Relaxed structures from a DFT study of interstitial H in amorphous Ga-Zn oxide (Ga:Zn = 1:1)

They can include metastable forms and reference structures, such as a clean host or a free molecule. Learned potentials proposed many of the starting structures, and made any amorphous part.

A periodic cell (Ga36HO90Zn36, charge +1), relaxed in HSE06:
163
Lattice="12.6629 0 0 0 12.6629 0 0 0 12.6629" pbc="T T T"
O 12.037 12.055 0.057
Ga 1.291 5.158 0.179
O 0.957 6.959 0.19
O 6.569 1.552 0.34
Ga 0.609 10.702 0.324
O 3.529 2.194 0.428
H 3.234 3.12 0.449
Ga 3.61 9.96 0.429
Zn 7.703 12.477 0.36
Zn 2.335 0.598 0.485
O 9.304 0.895 0.491
O 2.34 11.267 0.516
Ga 12.322 7.897 1.09
Ga 10.931 0.444 1.164
O 11.974 1.997 1.198
O 7.995 3.777 1.245
Ga 6.997 6.369 1.445
O 8.865 6.369 1.371
Ga 7.744 9.502 1.52
O 0.622 4.198 1.621
Ga 9.557 4.598 1.598
O 0.439 9.476 1.675
O 7.133 11.204 1.681
O 4.154 6.543 1.981
O 6.568 8.144 1.996
Zn 6.833 2.567 2.108
O 3.77 9.353 2.112
O 1.419 0.647 2.177
O 5.106 3.456 2.379
O 11.587 6.9 2.389
Ga 0.758 2.409 2.47
O 9.343 9.213 2.482
O 10.523 12.235 2.731
O 4.327 0.452 2.846
Ga 4.892 8.067 2.761
Ga 4.624 5.106 3.034
Zn 12.28 5.188 3.04
Zn 9.819 7.327 3.019
Zn 1.898 9.319 2.96
O 10.532 4.239 3.053
O 6.441 5.649 3.067
Zn 6.104 12.153 3.068
Ga 4.126 2.237 3.297
O 2.469 2.964 3.277
Ga 2.604 12.591 3.372
O 7.28 1.156 3.456
Ga 10.143 10.544 3.471
Zn 9.08 0.421 3.808
O 2.511 10.853 3.967
O 12.604 2.475 4.156
O 8.896 6.397 4.381
O 1.377 8.102 4.365
Ga 7.503 5.295 4.547
O 3.756 5.285 4.628
O 4.832 8.282 4.578
O 11.5 10.026 4.585
O 5.967 11.001 4.586
O 8.862 11.283 4.603
Zn 10.03 3.358 4.715
O 7.957 3.534 4.754
O 0.636 5.248 4.841
Zn 1.515 3.422 4.933
Zn 4.253 10.25 4.856
O 5.06 2.415 5.013
O 2.325 0.61 5.056
Ga 6.897 2.062 5.088
Zn 2.282 6.514 5.06
Ga 12.464 8.551 5.145
Zn 12.171 1.009 5.212
O 10.143 1.371 5.279
O 11.197 7.259 5.386
Ga 7.477 10.542 5.547
Zn 1.779 11.481 5.742
Ga 6.105 7.737 5.829
O 7.706 8.694 5.751
Zn 9.248 7.452 5.948
Ga 11.961 5.701 6.032
O 6.539 5.947 5.991
Zn 3.69 1.38 6.128
Zn 4.347 4.225 6.102
O 10.756 4.34 6.265
O 0.077 12.209 6.302
O 7.523 0.949 6.429
O 2.628 3.102 6.5
Zn 11.389 10.759 6.454
O 3.243 10.463 6.556
Ga 9.356 0.657 6.821
O 2.536 7.004 6.975
O 12.581 9.178 6.952
O 4.606 0.187 7.237
O 7.149 11.017 7.294
O 9.966 11.649 7.298
O 5.349 8.227 7.433
Zn 3.352 8.682 7.358
O 5.186 4.03 7.746
O 9.365 6.599 7.737
Ga 6.36 12.637 7.728
Ga 9.828 4.784 7.777
Zn 6.836 5.025 7.787
O 12.272 6.157 7.791
O 8.317 3.826 7.87
Zn 0.571 0.144 8.103
O 0.278 2.115 8.13
Ga 1.84 3.03 8.145
Ga 3.721 11.351 8.16
Ga 12.448 7.931 8.288
Zn 6.574 9.542 8.494
O 9.707 1.307 8.558
Ga 2.29 6.323 8.628
O 2.373 12.449 8.791
Zn 5.277 6.917 8.938
Zn 5.146 2.575 8.959
O 1.643 4.638 8.976
O 6.547 1.25 9.08
Zn 8.122 2.356 9.118
O 3.14 9.671 9.07
O 5.367 11.241 9.114
Zn 11.308 2.268 9.167
Zn 10.247 11.913 9.185
Ga 9.398 7.565 9.285
O 3.136 2.506 9.405
O 10.739 4.326 9.414
O 6.855 5.99 9.545
O 11.079 8.402 9.452
O 12.115 12.283 9.542
O 1.036 7.351 9.572
O 8.144 8.832 9.551
Zn 12.563 5.127 9.661
O 3.724 6.179 9.74
O 5.668 8.489 10.095
Ga 2.816 0.862 10.181
Zn 3.404 4.364 10.487
Ga 4.137 9.276 10.51
O 10.136 10.803 10.748
O 9.308 6.487 10.847
Ga 5.623 11.879 10.808
O 5.2 3.435 10.897
O 8.229 3.506 10.853
Ga 9.649 4.685 10.905
Zn 6.591 4.756 11
Ga 11.373 9.505 10.964
Zn 8.343 10.192 10.989
Ga 12.413 0.354 11.149
O 4.433 0.602 11.092
O 11.443 1.927 11.098
Zn 7.036 7.585 11.07
Zn 1.465 8.074 11.305
O 7.349 11.805 11.251
O 1.498 0.868 11.423
O 0.486 9.795 11.37
O 0.253 4.393 11.504
O 4.717 10.554 11.774
O 3.324 8.376 11.993
Ga 5.085 2.055 12.099
O 3.033 4.926 12.338
Ga 11.881 3.16 12.418
O 6.201 6.208 12.432
O 8.032 8.845 12.44
Zn 8.406 2.448 12.486
O 11.094 8.44 12.476
O 10.375 4.274 12.579
Zn 4.113 6.521 12.645
Zn 9.481 7.499 12.558

A periodic cell (Ga36HO90Zn36, charge +1), relaxed in r2SCAN:
163
Lattice="12.6629 0 0 0 12.6629 0 0 0 12.6629" pbc="T T T"
O 0.799 6.979 0.046
O 12.047 12.081 0.074
Ga 1.381 5.258 0.201
Ga 0.562 10.672 0.291
O 6.602 1.516 0.401
Ga 3.55 9.897 0.43
Zn 7.707 12.433 0.402
Zn 2.328 0.498 0.457
O 9.312 0.847 0.474
O 3.572 2.004 0.503
O 2.298 11.216 0.523
Ga 12.247 7.916 1.044
Ga 10.93 0.437 1.19
O 11.97 1.991 1.267
O 8.08 3.739 1.258
H 3.727 6.066 1.358
O 8.871 6.35 1.428
O 0.532 4.213 1.494
Ga 6.997 6.263 1.498
Ga 9.637 4.601 1.593
Ga 7.672 9.456 1.57
O 0.39 9.47 1.668
O 7.1 11.178 1.717
O 6.499 8.058 2.017
O 3.687 9.172 2.085
O 1.504 0.674 2.22
Zn 6.956 2.528 2.185
Ga 3.855 2.172 2.321
O 3.948 6.332 2.286
O 11.6 6.898 2.372
Ga 0.744 2.41 2.492
O 5.22 3.341 2.522
O 9.29 9.186 2.516
O 10.502 12.212 2.742
O 4.346 0.439 2.839
Ga 4.847 7.963 2.803
Zn 12.332 5.207 3.014
Zn 1.846 9.319 2.954
O 2.477 3.091 3.09
O 10.597 4.268 3.073
O 6.378 5.611 3.142
Zn 9.869 7.322 3.065
Zn 6.115 12.194 3.102
Ga 4.633 4.875 3.295
Ga 2.66 12.588 3.443
O 7.341 1.135 3.529
Ga 10.12 10.522 3.474
Zn 9.138 0.413 3.893
O 2.542 10.822 3.967
O 0.073 2.524 4.232
O 8.777 6.554 4.385
O 1.391 8.123 4.402
Ga 7.535 5.296 4.578
O 4.806 8.212 4.628
O 11.51 10.043 4.574
O 5.963 10.993 4.597
Zn 10.134 3.307 4.697
O 8.091 3.56 4.688
O 8.879 11.26 4.662
O 3.718 5.191 4.824
O 0.694 5.277 4.787
Zn 4.264 10.202 4.846
Zn 1.747 3.487 4.895
O 2.374 0.58 5.132
Ga 7.001 2.141 5.128
Zn 2.315 6.539 5.083
Ga 12.446 8.551 5.136
O 11.146 7.259 5.248
Zn 12.371 1.061 5.319
O 10.286 1.357 5.298
O 5.305 2.565 5.518
Ga 7.461 10.586 5.6
Zn 1.813 11.434 5.774
Ga 11.957 5.701 5.909
Ga 6.068 7.692 5.921
Zn 3.853 1.366 6.038
O 6.545 5.907 6.031
Zn 9.223 7.505 5.977
O 7.627 8.745 5.962
O 10.784 4.335 6.206
Zn 4.482 4.218 6.316
O 0.117 12.153 6.33
O 7.693 0.973 6.411
Zn 11.369 10.758 6.446
O 2.736 3.05 6.52
O 3.284 10.403 6.553
Ga 9.504 0.696 6.857
O 2.508 6.992 7.004
O 12.495 9.134 6.963
O 4.659 0.109 7.291
O 9.992 11.653 7.345
Zn 3.308 8.645 7.421
O 7.106 11.118 7.351
Ga 6.45 0.177 7.616
O 5.321 8.107 7.585
O 11.831 6.188 7.704
O 9.143 6.642 7.749
Ga 10.045 4.939 7.794
Zn 7.074 5.142 7.848
O 8.512 3.917 7.898
O 0.271 1.996 8.101
Ga 1.799 2.988 8.084
O 5.194 4.461 8.052
Zn 0.561 0.035 8.159
Ga 3.732 11.314 8.155
Ga 12.216 7.892 8.282
Zn 6.577 9.522 8.347
O 1.261 4.652 8.507
O 9.765 1.328 8.618
Ga 2.164 6.216 8.591
O 2.412 12.473 8.764
Zn 5.157 6.537 8.934
O 6.545 1.439 8.979
Zn 5.176 2.809 9.039
Zn 8.197 2.445 9.096
O 2.964 9.65 9.061
Zn 11.373 2.318 9.212
Zn 10.204 11.966 9.242
Ga 9.199 7.565 9.33
O 5.234 10.835 9.312
O 10.875 8.465 9.438
O 3.072 2.64 9.478
O 10.821 4.351 9.488
O 0.807 7.184 9.539
O 7.87 8.8 9.645
O 12.091 12.244 9.607
O 6.899 5.988 9.668
Zn 12.601 5.146 9.812
O 3.469 5.94 9.842
Ga 2.831 0.911 10.141
Ga 4.14 9.409 10.42
O 5.184 7.923 10.477
Zn 3.352 4.198 10.817
O 9.996 10.847 10.775
O 8.282 3.492 10.894
Ga 9.694 4.691 10.945
O 9.332 6.495 10.881
Ga 5.605 11.813 10.858
O 4.484 0.6 10.97
O 5.202 3.415 11.02
Ga 11.229 9.546 10.966
Zn 8.232 10.198 11.043
Zn 6.653 4.715 11.122
Zn 6.947 7.549 11.134
Ga 12.422 0.395 11.172
O 11.526 2.012 11.159
Zn 1.302 8.135 11.163
O 7.341 11.879 11.233
O 0.349 9.832 11.309
O 1.53 0.849 11.403
O 0.577 4.295 11.472
Zn 4.072 6.792 11.684
O 3.055 8.556 11.87
O 4.798 10.48 11.888
Ga 5.096 1.959 12.151
Zn 8.426 2.394 12.487
Ga 12.045 3.234 12.508
O 3.188 5.274 12.529
O 6.27 6.115 12.489
O 10.968 8.52 12.508
O 7.944 8.842 12.469
O 10.53 4.371 12.591
Zn 9.401 7.491 12.597

A periodic cell (Ga36HO90Zn36, charge +1), relaxed in HSE06:
163
Lattice="12.6629 0 0 0 12.6629 0 0 0 12.6629" pbc="T T T"
O 0.796 6.983 0.056
O 12.051 12.087 0.077
Ga 1.373 5.261 0.203
Ga 0.554 10.673 0.294
O 6.603 1.52 0.395
Ga 3.534 9.893 0.421
Zn 7.705 12.436 0.394
Zn 2.342 0.493 0.451
O 9.321 0.833 0.46
O 3.587 2.002 0.497
O 2.288 11.21 0.52
Ga 12.244 7.916 1.05
Ga 10.93 0.436 1.189
O 11.973 1.986 1.269
O 8.1 3.716 1.272
H 3.735 6.059 1.349
O 8.873 6.342 1.432
O 0.529 4.211 1.49
Ga 7.002 6.278 1.501
Ga 9.638 4.597 1.598
Ga 7.676 9.46 1.569
O 0.388 9.469 1.663
O 7.103 11.178 1.713
O 6.501 8.064 2.019
O 3.677 9.158 2.067
O 1.519 0.676 2.212
Zn 6.94 2.53 2.18
Ga 3.849 2.177 2.313
O 3.976 6.331 2.267
O 11.6 6.903 2.377
Ga 0.745 2.398 2.492
O 5.209 3.342 2.534
O 9.288 9.195 2.516
O 10.499 12.211 2.74
O 4.347 0.445 2.822
Ga 4.847 7.97 2.792
Zn 12.327 5.205 3.012
Zn 1.841 9.316 2.959
O 2.47 3.084 3.079
O 10.594 4.266 3.076
O 6.39 5.605 3.134
Zn 9.862 7.326 3.058
Zn 6.118 12.197 3.1
Ga 4.642 4.886 3.292
Ga 2.671 12.587 3.431
O 7.343 1.144 3.535
Ga 10.118 10.526 3.476
Zn 9.135 0.406 3.9
O 2.553 10.825 3.954
O 0.083 2.503 4.228
O 8.782 6.554 4.387
O 1.378 8.124 4.41
Ga 7.534 5.306 4.577
O 4.824 8.222 4.613
O 11.501 10.036 4.576
O 5.965 11.004 4.602
Zn 10.114 3.325 4.71
O 8.08 3.571 4.703
O 8.874 11.255 4.659
O 3.726 5.199 4.814
O 0.685 5.271 4.797
Zn 4.269 10.205 4.847
Zn 1.74 3.472 4.888
O 2.399 0.575 5.116
Ga 7.004 2.142 5.131
Zn 2.298 6.531 5.097
Ga 12.435 8.548 5.143
Zn 12.335 1.055 5.318
O 10.275 1.36 5.305
O 11.148 7.255 5.265
O 5.313 2.558 5.524
Ga 7.458 10.59 5.6
Zn 1.826 11.447 5.759
Ga 11.953 5.701 5.918
Ga 6.069 7.7 5.917
Zn 3.861 1.361 6.04
O 6.556 5.924 6.026
Zn 9.214 7.5 5.982
O 7.622 8.752 5.962
O 10.782 4.339 6.218
Zn 4.473 4.205 6.306
O 0.13 12.157 6.332
O 7.695 0.975 6.412
Zn 11.384 10.762 6.448
O 2.729 3.046 6.52
O 3.288 10.411 6.551
Ga 9.499 0.693 6.862
O 2.51 6.994 7.014
O 12.48 9.123 6.969
O 4.664 0.106 7.296
O 7.107 11.125 7.349
O 10.002 11.659 7.342
Zn 3.311 8.652 7.418
Ga 6.451 0.18 7.614
O 5.321 8.112 7.576
O 11.847 6.18 7.71
Ga 10.042 4.936 7.802
Zn 7.066 5.134 7.844
O 9.164 6.643 7.758
O 8.512 3.923 7.907
O 5.19 4.463 8.041
O 0.284 2.003 8.113
Ga 1.806 2.992 8.088
Zn 0.571 0.045 8.164
Ga 3.735 11.314 8.154
Ga 12.208 7.884 8.286
Zn 6.582 9.525 8.344
O 1.276 4.651 8.524
O 9.768 1.33 8.614
Ga 2.156 6.222 8.595
O 2.422 12.474 8.766
Zn 5.154 6.543 8.933
O 6.548 1.447 8.965
Zn 5.175 2.815 9.038
Zn 8.203 2.444 9.098
O 2.97 9.659 9.054
Zn 11.378 2.307 9.22
Zn 10.218 11.967 9.241
Ga 9.196 7.556 9.338
O 5.232 10.835 9.312
O 10.873 8.447 9.45
O 3.076 2.636 9.477
O 10.818 4.351 9.491
O 0.805 7.19 9.536
O 7.869 8.79 9.645
O 12.093 12.272 9.613
O 6.888 5.989 9.661
Zn 12.6 5.14 9.809
O 3.466 5.944 9.836
Ga 2.839 0.91 10.139
Ga 4.134 9.413 10.415
O 5.172 7.928 10.48
Zn 3.361 4.204 10.818
O 9.996 10.829 10.759
O 8.29 3.49 10.898
Ga 9.698 4.684 10.949
O 9.323 6.482 10.882
Ga 5.596 11.805 10.858
O 4.491 0.601 10.965
O 5.204 3.416 11.021
Ga 11.219 9.532 10.973
Zn 8.233 10.189 11.041
Zn 6.661 4.716 11.123
Zn 6.934 7.545 11.132
Ga 12.434 0.403 11.182
O 11.547 2.018 11.169
Zn 1.28 8.139 11.169
O 7.325 11.86 11.238
O 0.33 9.833 11.317
O 1.543 0.84 11.399
O 0.564 4.306 11.481
Zn 4.034 6.806 11.664
O 3.04 8.565 11.854
O 4.774 10.484 11.881
Ga 5.103 1.958 12.142
Zn 8.434 2.392 12.497
Ga 12.047 3.24 12.52
O 3.176 5.285 12.53
O 6.3 6.112 12.492
O 10.967 8.505 12.51
O 7.947 8.838 12.474
O 10.525 4.364 12.596
Zn 9.395 7.482 12.593

A periodic cell (Ga36HO90Zn36, charge +1), relaxed in r2SCAN:
163
Lattice="12.6629 0 0 0 12.6629 0 0 0 12.6629" pbc="T T T"
Ga 1.281 5.235 0.1
Zn 4.173 6.518 0.109
O 12.008 12.068 0.071
O 0.938 7.035 0.216
Ga 0.564 10.704 0.338
O 6.531 1.554 0.376
Ga 3.624 9.918 0.417
Zn 7.65 12.47 0.391
Zn 2.342 0.486 0.465
O 9.249 0.89 0.497
O 3.508 2.031 0.532
O 2.322 11.194 0.487
Ga 12.282 7.928 1.129
Ga 10.868 0.425 1.174
O 11.9 1.971 1.256
O 7.953 3.79 1.279
O 0.454 4.196 1.426
O 8.86 6.366 1.41
Ga 6.993 6.312 1.507
Ga 7.695 9.498 1.539
Ga 9.54 4.583 1.623
O 0.372 9.52 1.724
O 7.076 11.202 1.708
O 6.547 8.109 2.019
O 4.147 6.477 2.065
O 3.74 9.294 2.102
O 1.423 0.609 2.197
Zn 6.854 2.538 2.195
Ga 3.807 2.238 2.339
O 5.142 3.447 2.416
O 11.582 6.93 2.448
Ga 0.665 2.356 2.459
O 9.306 9.208 2.489
O 10.49 12.218 2.744
Ga 4.872 8.034 2.794
O 4.314 0.503 2.87
O 10.565 4.231 3.048
Zn 12.287 5.194 3.001
Zn 9.796 7.34 3.03
Zn 1.881 9.363 2.953
O 2.353 3.042 3.078
Zn 6.082 12.215 3.109
Ga 4.652 5.043 3.15
O 6.46 5.623 3.152
Ga 2.62 12.623 3.438
O 7.302 1.157 3.528
Ga 10.126 10.529 3.481
Zn 9.096 0.422 3.869
O 2.537 10.863 3.983
O 12.603 2.504 4.19
O 8.93 6.407 4.416
O 1.389 8.119 4.351
Ga 7.573 5.257 4.599
O 4.828 8.259 4.608
O 11.487 10.004 4.593
O 5.976 10.986 4.58
Zn 10.178 3.301 4.707
O 3.726 5.244 4.69
O 8.883 11.275 4.651
O 8.12 3.523 4.763
O 0.653 5.254 4.775
Zn 1.621 3.449 4.856
Zn 4.267 10.237 4.864
Zn 2.31 6.533 4.995
O 2.307 0.636 5.117
Ga 6.985 2.119 5.175
Ga 12.48 8.548 5.152
Zn 12.278 1.031 5.275
O 10.221 1.343 5.319
O 5.272 2.608 5.403
O 11.23 7.252 5.473
Ga 7.48 10.533 5.562
Ga 6.13 7.707 5.827
O 7.728 8.679 5.768
Zn 1.794 11.472 5.776
Zn 3.844 1.412 5.94
Ga 12.023 5.681 6.031
O 6.566 5.909 6.031
Zn 9.285 7.466 5.975
Zn 4.41 4.242 6.202
O 10.818 4.326 6.298
O 0.084 12.179 6.321
O 7.604 0.906 6.449
Zn 11.374 10.75 6.447
O 2.651 3.132 6.456
O 3.247 10.423 6.544
Ga 9.416 0.639 6.856
O 2.63 6.972 6.903
O 12.603 9.205 6.962
O 4.614 0.146 7.173
O 7.139 11.003 7.312
O 9.983 11.619 7.346
O 5.371 8.221 7.427
Zn 3.358 8.659 7.379
Ga 9.78 4.723 7.75
Ga 6.372 12.659 7.674
O 8.258 3.777 7.842
Zn 6.81 5.004 7.837
O 12.543 6.166 7.771
O 9.413 6.565 7.752
O 5.021 4.285 8.004
Zn 0.557 0.119 8.116
O 0.254 2.108 8.091
Ga 1.849 2.974 8.071
Ga 3.734 11.354 8.123
Ga 12.451 7.984 8.314
Ga 2.042 6.281 8.443
Zn 6.573 9.534 8.505
O 9.699 1.3 8.608
O 2.355 12.415 8.768
Zn 5.33 6.88 8.857
Zn 5.141 2.625 8.958
O 1.682 4.574 9.001
O 6.5 1.268 9.053
Zn 8.108 2.329 9.149
O 3.123 9.68 9.053
O 5.345 11.182 9.147
Zn 11.326 2.207 9.218
Zn 10.22 11.896 9.23
Ga 9.371 7.529 9.308
O 3.126 2.461 9.363
O 10.698 4.301 9.387
O 1.109 7.468 9.55
O 11.059 8.376 9.466
Zn 12.533 4.974 9.622
O 6.859 5.981 9.613
O 3.632 6.233 9.611
O 8.123 8.812 9.566
O 12.062 12.387 9.568
O 5.62 8.41 10.093
Ga 2.805 0.823 10.159
H 3.427 6.769 10.39
Zn 3.305 4.251 10.451
Ga 4.172 9.369 10.475
O 10.106 10.792 10.779
Ga 5.642 11.915 10.799
O 5.13 3.431 10.942
O 8.2 3.492 10.863
Ga 9.644 4.659 10.92
O 9.311 6.468 10.873
O 4.432 0.61 11.046
Zn 6.547 4.723 11.046
Ga 11.332 9.485 10.989
Zn 8.307 10.185 11.003
Zn 7 7.569 11.109
Ga 12.397 0.411 11.197
O 11.476 2.012 11.172
O 7.371 11.836 11.242
Zn 1.448 8.129 11.324
O 1.504 0.846 11.42
O 0.227 4.453 11.448
O 0.442 9.814 11.37
O 4.765 10.564 11.805
O 3.347 8.357 11.934
Ga 5.007 2.038 12.15
O 2.984 5.174 12.123
O 7.986 8.84 12.449
Zn 8.346 2.445 12.509
Ga 11.925 3.253 12.535
O 6.194 6.181 12.484
O 11.041 8.45 12.513
O 10.355 4.29 12.605
Zn 9.438 7.484 12.578

A periodic cell (Ga36HO90Zn36, charge +1), relaxed in HSE06:
163
Lattice="12.6629 0 0 0 12.6629 0 0 0 12.6629" pbc="T T T"
Ga 1.275 5.236 0.099
Zn 4.174 6.505 0.113
O 12.013 12.069 0.072
O 0.931 7.032 0.212
Ga 0.558 10.699 0.336
O 6.536 1.555 0.369
Ga 3.608 9.906 0.411
Zn 7.65 12.469 0.381
Zn 2.357 0.475 0.46
O 9.262 0.87 0.471
O 3.527 2.018 0.522
O 2.313 11.181 0.483
Ga 12.281 7.924 1.125
Ga 10.869 0.421 1.173
O 11.904 1.963 1.261
O 7.978 3.761 1.287
O 0.452 4.191 1.418
O 8.852 6.356 1.41
Ga 6.989 6.332 1.508
Ga 7.7 9.5 1.541
Ga 9.542 4.581 1.626
O 0.372 9.512 1.715
O 7.085 11.2 1.705
O 6.547 8.118 2.022
O 4.165 6.48 2.067
O 3.732 9.281 2.09
O 1.442 0.606 2.19
Zn 6.842 2.54 2.189
Ga 3.805 2.238 2.327
O 5.133 3.449 2.424
O 11.58 6.923 2.435
Ga 0.669 2.337 2.461
O 9.306 9.212 2.491
O 10.482 12.215 2.739
Ga 4.874 8.04 2.792
O 4.317 0.507 2.854
Zn 12.284 5.187 2.997
Zn 9.798 7.338 3.024
Zn 1.874 9.361 2.959
O 2.352 3.036 3.061
O 10.558 4.234 3.055
O 6.465 5.616 3.14
Zn 6.089 12.215 3.109
Ga 4.656 5.047 3.151
Ga 2.634 12.62 3.429
O 7.306 1.165 3.532
Ga 10.123 10.531 3.482
Zn 9.094 0.415 3.878
O 2.548 10.864 3.973
O 12.623 2.486 4.186
O 8.918 6.423 4.414
O 1.374 8.121 4.357
Ga 7.567 5.271 4.595
O 4.846 8.27 4.601
O 11.482 10.003 4.592
O 5.979 11.001 4.59
Zn 10.149 3.323 4.723
O 3.729 5.251 4.686
O 8.88 11.269 4.65
Zn 1.625 3.442 4.845
O 8.104 3.539 4.773
O 0.647 5.25 4.78
Zn 4.273 10.24 4.868
Zn 2.296 6.529 5.006
O 2.331 0.631 5.103
Ga 6.987 2.122 5.172
Ga 12.469 8.549 5.157
Zn 12.252 1.029 5.276
O 10.212 1.351 5.324
O 5.277 2.6 5.405
O 11.227 7.25 5.473
Ga 7.479 10.54 5.569
Ga 6.131 7.718 5.833
O 7.721 8.691 5.784
Zn 1.808 11.484 5.763
Zn 3.853 1.405 5.944
Ga 12.022 5.684 6.031
O 6.574 5.926 6.027
Zn 9.276 7.461 5.983
Zn 4.405 4.228 6.196
O 10.815 4.338 6.305
O 0.098 12.185 6.324
O 7.609 0.913 6.445
Zn 11.387 10.76 6.444
O 2.646 3.126 6.456
O 3.252 10.431 6.546
Ga 9.414 0.642 6.86
O 2.616 6.982 6.909
O 12.582 9.195 6.965
O 4.619 0.145 7.185
O 7.14 11.017 7.316
O 9.993 11.63 7.342
O 5.367 8.22 7.43
Zn 3.356 8.666 7.38
Ga 6.376 0.008 7.668
Ga 9.791 4.729 7.763
Zn 6.817 5.004 7.83
O 12.542 6.168 7.766
O 9.415 6.565 7.761
O 8.27 3.79 7.851
O 5.031 4.287 7.994
Zn 0.565 0.127 8.122
O 0.265 2.114 8.1
Ga 1.854 2.981 8.072
Ga 3.735 11.354 8.125
Ga 12.437 7.977 8.314
Ga 2.026 6.287 8.441
Zn 6.57 9.535 8.501
O 9.702 1.304 8.603
O 2.365 12.421 8.769
Zn 5.315 6.882 8.868
O 6.507 1.281 9.035
Zn 5.14 2.634 8.962
O 1.678 4.579 8.992
Zn 8.117 2.335 9.146
O 3.119 9.685 9.053
Zn 11.336 2.183 9.23
O 5.336 11.169 9.152
Zn 10.23 11.901 9.227
Ga 9.363 7.522 9.316
O 3.122 2.467 9.367
O 10.702 4.303 9.395
O 1.097 7.47 9.544
O 11.052 8.36 9.472
Zn 12.536 4.966 9.63
O 6.847 5.982 9.608
O 3.614 6.24 9.611
O 8.115 8.802 9.572
O 12.057 12.431 9.575
O 5.608 8.411 10.098
Ga 2.814 0.827 10.156
H 3.409 6.774 10.386
Zn 3.307 4.256 10.456
Ga 4.165 9.371 10.471
O 10.109 10.775 10.76
Ga 5.632 11.897 10.8
O 5.133 3.434 10.945
O 8.212 3.494 10.868
Ga 9.653 4.654 10.926
O 9.304 6.457 10.874
O 4.445 0.612 11.03
Zn 6.558 4.723 11.044
Ga 11.325 9.469 10.991
Zn 8.313 10.177 11.008
Zn 6.991 7.572 11.103
Ga 12.41 0.42 11.211
O 11.502 2.021 11.186
O 7.354 11.816 11.245
Zn 1.439 8.129 11.32
O 1.519 0.83 11.417
O 0.426 9.809 11.374
O 0.224 4.456 11.456
O 4.742 10.564 11.803
O 3.338 8.36 11.923
Ga 5.019 2.032 12.138
O 2.976 5.174 12.127
Zn 8.358 2.439 12.515
O 6.197 6.182 12.489
O 11.039 8.438 12.512
O 7.988 8.835 12.457
Ga 11.931 3.259 12.552
O 10.36 4.29 12.611
Zn 9.435 7.475 12.577
